Relaxed structures from a DFT study of an O vacancy near the interface of amorphous Al2O3 on amorphous InGaZn4O7

They can include metastable forms and reference structures, such as a clean host or a free molecule. Learned potentials proposed many of the starting structures, and made any amorphous part.

A periodic cell (Al104Ga22In22O309Zn88, charge +2), relaxed in HSE06:
545
Lattice="11 11 0 -11 11 0 0 0 25.5228" pbc="T T T"
Zn 3.558 4.366 0.044
Al -7.38 12.345 0.032
Al 3.625 12.344 0.006
Zn 3.563 15.39 0.04
Zn 0.557 1.344 0.203
O -2.435 7.751 0.178
Zn 0.568 12.348 0.164
O -5.485 14.89 0.178
O 5.509 14.879 0.166
O -2.429 18.787 0.156
Al -0.306 4.577 0.324
Al -0.311 15.602 0.32
Zn 2.243 17.971 0.347
Zn 2.249 6.964 0.355
Zn -0.478 7.891 0.433
Zn -5.908 8.644 0.364
Zn 5.102 8.64 0.352
Zn -0.475 18.929 0.413
Ga -4.347 11.495 0.49
Ga 6.645 11.507 0.493
O -3.993 9.723 0.567
O 7.006 9.739 0.554
In -3.421 5.822 0.664
In -3.408 16.854 0.662
O -7.8 8.842 0.762
O 3.21 8.835 0.761
O 3.002 5.604 1.422
O -4.98 7.202 1.413
O 6.023 7.215 1.416
Zn -2.373 13.311 1.4
Zn 8.624 13.298 1.417
O 3.002 16.618 1.421
O -7.055 12.88 1.688
O 3.962 12.856 1.668
O -0.562 1.56 1.843
O -0.555 12.563 1.809
O -3.223 3.985 2.064
O -0.123 4.474 2.111
O 0.876 7.596 2.103
In -3.253 8.447 2.112
In 7.756 8.477 2.097
O -4.123 12.363 2.098
O 6.87 12.365 2.101
O -3.217 14.991 2.054
O -0.123 15.489 2.104
O 0.874 18.609 2.079
In -5.265 14.199 2.256
In 5.727 14.201 2.258
Zn 4.472 6.527 2.362
Zn 4.471 17.526 2.373
O -2.323 17.61 2.546
Zn 1.369 5.696 2.571
O -2.324 6.591 2.568
Zn -8.63 8.904 2.604
Zn 2.378 8.892 2.593
Zn 1.373 16.709 2.566
Zn -0.315 10.901 2.761
Zn 10.724 10.91 2.823
O -1.462 9.35 2.959
O 1.677 10.686 3.021
Ga -7.937 11.968 3.047
Ga 3.063 11.969 3.021
O -1.462 20.373 2.965
O -9.311 10.691 3.053
Zn 0.347 13.803 3.141
Zn 0.344 2.806 3.165
O -6.109 15.884 3.298
O 4.89 15.883 3.31
Zn -0.504 7.686 3.54
Zn -0.507 18.695 3.512
In -2.057 4.825 3.646
O -7.195 7.918 3.614
O 3.797 7.907 3.621
O -4.035 9.57 3.65
O 6.96 9.581 3.642
In -2.047 15.834 3.622
O 2.187 2.449 3.817
O -6.582 11.019 3.832
O 4.394 11.019 3.836
Zn -4.669 11.636 3.842
Zn 6.308 11.642 3.848
O 2.191 13.446 3.792
Zn 5.287 8.94 4.435
Zn -5.721 8.955 4.444
O -5.457 13.542 4.361
O 5.546 13.544 4.361
O 1.974 16.456 4.44
O 1.961 5.461 4.454
In 3.464 3.871 4.605
Ga -2.35 9.99 4.61
Ga 8.644 10 4.61
In 3.464 14.857 4.626
O -0.777 3.411 4.7
O -0.777 14.407 4.673
Zn -5.224 5.72 4.842
O -0.723 11.158 4.772
O 10.284 11.154 4.817
Zn -5.236 16.732 4.828
O 0.944 19.378 4.837
O 0.94 8.396 4.879
O -1.031 6.322 5.05
O -1.03 17.316 5.022
Zn 2.622 7.308 5.088
Zn 1.066 10.356 5.052
Zn 2.626 18.305 5.069
Zn -9.955 10.32 5.199
O -3.407 5.007 5.298
O -3.414 16.02 5.261
O -3.327 11.407 5.367
O 7.668 11.421 5.361
O -4.63 7.368 5.578
O 6.354 7.373 5.573
Zn -6.718 11.511 5.704
Zn 4.229 11.475 5.716
In 0.4 15.829 5.728
In 0.393 4.844 5.756
O -2.064 8.635 5.833
O -2.073 19.631 5.817
Ga -2.857 6.853 5.934
Zn -1.584 12.532 5.929
Ga -2.867 17.851 5.898
Zn 9.411 12.53 5.957
O 4.641 4.65 6.078
O 4.656 15.634 6.092
O -5.956 9.742 6.214
O 5.035 9.732 6.194
O 2.373 11.193 6.212
O -8.568 11.255 6.211
In -4.546 14.236 6.171
In 6.448 14.215 6.194
In -0.227 7.955 6.602
In -0.227 18.939 6.563
O 1.788 3.595 6.73
O 1.803 14.574 6.684
O 3.27 18.704 6.843
O 3.241 7.687 6.879
Zn -4.381 10.789 6.908
Zn 6.593 10.802 6.888
Zn 1.496 1.685 6.975
O -5.612 12.463 7.027
O 5.348 12.456 7.01
Zn 1.508 12.656 7.027
O -2.801 13.476 7.132
Zn -5.652 8.111 7.228
Zn 5.31 8.12 7.23
O 8.191 13.447 7.176
Zn -8.152 9.59 7.415
Zn 2.778 9.574 7.433
O 0.574 17.164 7.41
O 0.548 6.155 7.461
O 0.8 20.455 7.456
O -0.287 1.475 7.624
O -0.305 12.45 7.6
O 0.791 9.333 7.679
O -2.285 17.859 7.723
O -2.284 6.873 7.769
Zn 4.678 5.142 7.96
Zn 4.702 16.123 7.976
O 6.271 15.042 8.214
O -4.751 15.052 8.183
Zn 2.341 17.785 8.234
Zn 2.288 6.82 8.296
O -4.254 9.633 8.45
O 6.718 9.648 8.426
Zn -1.289 13.855 8.544
Ga 1.985 14.826 8.533
Zn -1.289 2.851 8.584
Ga 1.957 3.839 8.572
O -5.381 6.754 8.562
O 5.6 6.767 8.566
Zn 0.039 10.812 8.628
Zn -6.769 12.196 8.56
Zn 4.241 12.174 8.58
Zn 0.071 21.803 8.604
Zn -3.999 13.373 8.778
Zn 7.011 13.374 8.828
Zn -3.691 16.608 8.835
Zn -3.67 5.618 8.86
O -7.155 10.319 8.948
O 3.834 10.284 8.937
O 2.572 13.114 8.912
Zn -0.727 16.72 8.94
Zn -0.739 5.722 9.007
O -8.41 13.152 8.989
O 3.13 5.108 9.148
In -2.695 8.497 9.14
In 8.257 8.473 9.05
O 3.135 16.106 9.129
O -2.183 15.473 9.348
O -2.193 4.448 9.42
O 0.417 15.008 9.437
O 0.408 4.004 9.508
O 9.492 10.054 9.601
O -1.524 10.124 9.683
O 5.701 12.393 9.934
O -5.337 12.457 9.923
O 2.43 18.706 9.872
O 2.42 7.617 9.999
Zn -5.312 10.246 10.077
Zn 5.65 10.212 10.081
O 8.589 13.003 10.129
O -2.445 13.052 10.077
O 1.174 10.963 10.243
O -9.852 10.908 10.252
O -0.473 18.104 10.271
O -0.53 7.061 10.386
Zn -5.456 7.278 10.418
Zn 5.535 7.297 10.43
O -3.452 18.079 10.413
O -3.444 7.09 10.458
In -8.144 9.596 10.697
In 2.822 9.592 10.684
Ga 8.534 11.272 10.714
Ga -2.44 11.38 10.82
In -8.888 12.637 10.97
In 2.149 12.679 10.981
Ga -2.537 14.69 11.101
Ga 1.165 18.213 11.071
Ga -2.541 3.655 11.162
Zn 3.461 5.195 11.18
Ga 1.095 7.235 11.18
Zn 3.519 16.077 11.221
O -6.227 8.846 11.267
O 4.724 8.832 11.285
Zn -0.235 9.962 11.318
O 7.16 10.306 11.316
O -4.35 14.929 11.349
Zn -0.266 20.766 11.262
O -3.87 10.462 11.375
Ga 5.422 13.423 11.415
Ga -5.547 13.518 11.371
O 6.65 14.823 11.448
Zn 0.43 15.402 11.396
Zn 0.394 4.361 11.473
O 3.737 14.161 11.555
O -7.21 14.302 11.739
Zn -1.968 17.928 11.673
Zn -2.017 6.963 11.816
O -7.545 11.33 11.841
O 3.474 11.3 11.822
O -1.376 15.944 11.865
O -1.397 4.88 11.982
O -6.019 6.121 11.968
O 4.937 6.154 11.983
O 1.215 19.777 12.033
O 1.19 8.846 12.056
O 9.73 11.203 12.109
O -1.181 11.446 12.139
O 1.763 16.746 12.082
O 0.681 2.543 12.152
O 1.68 5.717 12.187
O 0.754 13.66 12.168
O -1.655 8.742 12.613
Zn -4.48 16.352 12.735
O -1.59 19.579 12.654
Zn -4.497 5.284 12.817
O -2.511 13.657 12.92
Ga -0.819 1.699 12.956
O -2.41 2.631 13.003
Zn -6.26 7.831 12.984
Zn 4.605 7.818 13.016
Zn 7.726 9.521 12.986
Zn -3.317 9.621 13.014
O -5.332 12.632 13.117
O 5.644 12.572 13.149
Ga -0.79 12.97 13.11
Al 4.085 11.488 13.431
Al -6.864 11.595 13.415
O -2.974 6.234 13.675
Zn -0.048 8.845 13.662
O -3.006 17.216 13.664
Zn 0.045 19.586 13.678
Zn -6.605 14.304 13.793
Zn -1.308 16.333 13.821
Zn -1.291 5.228 13.922
O 3.025 18.586 13.896
O 2.849 7.391 13.972
Zn 4.316 14.228 14.027
Al 2.071 17.087 14.032
Al 1.558 6.106 14.115
O -4.678 8.308 14.144
O 6.303 8.333 14.061
Ga -3.866 13.42 14.125
Ga 7.139 13.358 14.112
Zn 1.484 2.62 14.223
O -0.014 6.971 14.203
O -7.779 12.868 14.165
Zn 1.584 13.715 14.152
O 0.545 4.425 14.322
O 4.167 9.912 14.34
O 3.191 12.644 14.304
O 6.212 15.006 14.35
O -4.86 15.071 14.279
O 2.774 15.443 14.256
O 0.299 17.7 14.287
O -6.78 10.077 14.364
O 0.193 12.293 14.447
O -0.389 14.81 14.405
O 0.004 1.388 14.516
O -3.814 10.638 14.63
O 7.198 10.635 14.58
O 1.23 20.745 14.77
Al -8.162 9.001 14.93
O 1.24 9.698 14.881
Al -3.437 7.321 15.023
Al 2.785 8.846 14.967
Al -3.513 18.313 14.974
Al 5.768 9.748 15.22
Al -5.223 9.739 15.279
Al -10.671 11.056 15.575
Al 0.363 11.063 15.605
O -3.198 12.911 15.796
O 7.855 12.861 15.773
O -1.959 7.908 15.924
O -1.305 10.485 15.938
O -2.088 18.805 15.902
O 4.154 5.372 15.973
Al -0.246 6.978 15.995
O 9.704 10.401 15.964
Al 8.115 11.139 15.962
Al -2.907 11.204 15.994
Al -5.044 15.742 16.006
O 4.418 16.679 16.041
O 1.948 17.036 16.028
O 1.982 3.266 16.137
O 1.396 6.013 16.068
Al -0.172 14.826 16.115
Al 5.908 15.699 16.058
O -4.474 17.43 16.127
Al 0.333 17.718 16.096
Al 0.482 4.419 16.183
O 4.575 14.215 16.157
Al 3.025 15.414 16.159
O -1.137 5.452 16.313
O -4.058 6.26 16.277
O -6.014 14.063 16.286
O 1.535 14.268 16.28
O 5.278 11.148 16.529
O 3.113 8.264 16.587
O -7.833 8.494 16.568
O -5.608 11.081 16.594
Al 3.496 3.882 16.675
O -4.627 8.806 16.7
O 6.363 8.926 16.676
O -0.769 16.475 16.65
O -3.491 15.25 16.891
O -3.665 4.016 17.022
O -10.024 11.603 17.019
O 0.345 19.232 17.032
Al -1.292 19.925 16.95
O 0.244 8.3 17.108
Al -1.327 9.122 17.053
O 0.809 11.599 17.135
Al 4.738 12.737 17.09
O -0.133 3.224 17.294
Al -5.97 12.633 17.328
O -1.122 13.982 17.254
Al -2.58 5.346 17.437
Al 3.398 6.386 17.381
Al 3.491 17.477 17.402
Al 1.444 2.164 17.532
Al 7.69 13.347 17.536
Al -2.953 13.626 17.515
Al 1.591 13.028 17.573
Al -2.311 16.367 17.586
Al 6.365 7.433 17.734
O -3.234 10.916 17.73
O 7.663 11.107 17.713
Al -4.595 7.425 17.843
Al 1.867 8.585 17.85
Al 1.938 19.709 17.83
O -7.668 12.658 17.883
O 3.09 15.72 17.949
Al -4.879 10.167 17.986
Al 6.046 10.23 17.962
O 3.235 12.498 17.961
O 3.126 4.662 18.153
O 6.033 13.269 18.252
O -4.645 13.356 18.322
O 4.967 6.513 18.365
O -6.008 6.571 18.456
O -3.234 17.585 18.473
O -3.245 6.572 18.587
O 2.356 7.119 18.622
O 9.465 9.477 18.624
O 2.405 18.225 18.606
O 9.035 12.941 18.673
O -1.519 9.46 18.754
O 2.195 9.994 18.818
O -8.785 10.1 18.825
Al -0.639 3.212 19.022
O -1.819 4.59 18.974
O 5.96 8.783 19.038
O -2.128 12.886 19.042
O 1.092 13.981 18.954
O -5.033 8.817 19.11
Al -0.77 14.094 19.134
O -1.83 15.584 19.145
O 1.333 2.798 19.202
O -5.91 11.222 19.239
Al 9.014 11.206 19.169
Al 3.304 11.285 19.25
Al -7.726 11.469 19.211
O 5.061 11.079 19.32
Al -2.024 11.152 19.287
Al 2.499 15.217 19.51
Al 2.564 4.089 19.741
Al 5.644 14.115 19.735
Al -5.137 14.107 19.814
O -4.574 4.672 20.029
Al 5.159 5.94 20.038
Al -1.017 19.56 20.034
O 1.101 5.279 20.069
Al -2.782 5.595 20.106
Al -5.815 5.93 20.093
Al -0.991 8.486 20.096
O 3.882 14.107 20.128
O -4.533 15.739 20.063
O 1.117 16.322 20.073
Al -2.852 16.67 20.144
O 0.713 19.448 20.111
O 0.732 8.396 20.159
O 10.671 11.291 20.231
O -6.925 14.053 20.198
Al 1.991 6.926 20.334
O -0.315 11.257 20.298
Al 2.011 17.985 20.325
Al 1.172 10.127 20.437
Al -9.809 10.175 20.412
O -1.732 18.064 20.415
O -1.648 6.969 20.463
O 7.8 10.968 20.491
Al -5.982 8.63 20.592
Al 5.042 8.645 20.551
O -3.234 10.817 20.567
O 3.557 16.581 20.635
O 3.576 5.54 20.667
Al -4.891 11.334 20.8
O -8.526 11.422 20.792
O 2.448 11.378 20.791
Al 6.108 11.361 20.841
O -0.549 3.08 20.893
O -7.707 8.337 20.974
O 3.32 8.314 20.956
O -0.47 14.039 20.966
O 5.857 13.072 21.133
O -5.161 7.155 21.203
O 5.849 7.152 21.156
O -4.963 13.045 21.217
Al 0.51 4.384 21.426
Al 0.558 15.386 21.433
Al -0.247 1.482 21.622
O -5.709 10.011 21.623
O 5.34 9.98 21.64
O -1.507 20.233 21.604
O -1.493 9.171 21.656
Al -0.255 12.436 21.691
Al -6.597 13.585 21.912
Al 4.222 13.628 21.865
O 2.154 3.805 21.987
O -2.633 5.521 21.993
O 2.169 14.776 22.046
O -2.61 16.576 22.002
O 1.835 6.634 22.136
O 1.825 17.65 22.131
Al -1.982 7.272 22.186
Al -2.594 10.482 22.248
Al 8.426 10.553 22.182
Al -1.978 18.33 22.159
O -10.058 10.099 22.337
O 0.949 10.052 22.373
Al 3.288 5.326 22.518
O -1.77 12.127 22.532
O 9.259 12.175 22.514
Al 3.27 16.343 22.511
Al -8.641 11.33 22.568
Al 2.343 11.301 22.587
Al -8.032 8.071 22.748
Al 2.983 8.055 22.73
O -7.004 12.124 22.784
O 3.947 12.136 22.773
O 4.698 15.08 22.819
O 1.082 1.649 22.879
O 6.854 11.348 22.948
O 1.073 12.612 22.934
O -6.27 15.067 22.851
O -0.236 4.809 22.977
O -3.366 7.91 23.018
O 7.632 7.937 22.993
O -4.145 11.283 23.046
O -0.226 15.845 22.963
Al -5.03 7.207 23.093
Al 5.982 7.216 23.065
O -6.798 6.828 23.161
O 4.222 6.817 23.15
O -0.563 18.529 23.228
Al -2.069 4.586 23.343
O -0.567 7.472 23.265
Al -2.056 15.615 23.336
Al -0.382 9.285 23.379
Al -5.917 10.56 23.38
Al 5.077 10.56 23.365
O -3.441 14.394 23.402
O 7.541 14.38 23.404
Al -0.386 20.34 23.353
O -7.746 9.847 23.471
O 3.27 9.828 23.464
Al -3.109 12.665 23.544
Al 7.913 12.669 23.549
Al 0.805 17.379 23.641
Al 1.647 3.265 23.741
Al 0.821 6.35 23.651
Al 1.641 14.278 23.769
O -2.02 9.929 23.903
O 8.96 9.975 23.854
Al -4.944 15.23 24.032
Al 6.028 15.21 24.004
O 2.278 5.073 24.074
O -5.249 8.861 24.075
O 5.762 8.875 24.069
O 2.27 16.102 24.087
O -4.464 5.867 24.213
O 1.949 7.854 24.208
O -4.448 16.89 24.212
O 1.927 18.878 24.21
Al 7.707 8.907 24.524
Al -3.294 8.88 24.553
O -7.979 13.723 24.728
O 3.008 13.741 24.752
Al -8.881 9.578 24.992
Al 2.126 9.557 24.986
O 0.403 3.158 25.084
O -1.925 4.738 25.124
O 0.308 9.511 25.086
O -5.955 11.398 25.092
O 5.061 11.418 25.054
O 0.384 14.175 25.082
O -1.927 15.761 25.118
O 0.295 20.558 25.061
O -2.986 12.486 25.268
O 8.025 12.474 25.269
O 0.356 6.146 25.42
O 0.334 17.173 25.405
O -8.828 11.324 25.494
O 2.18 11.313 25.464
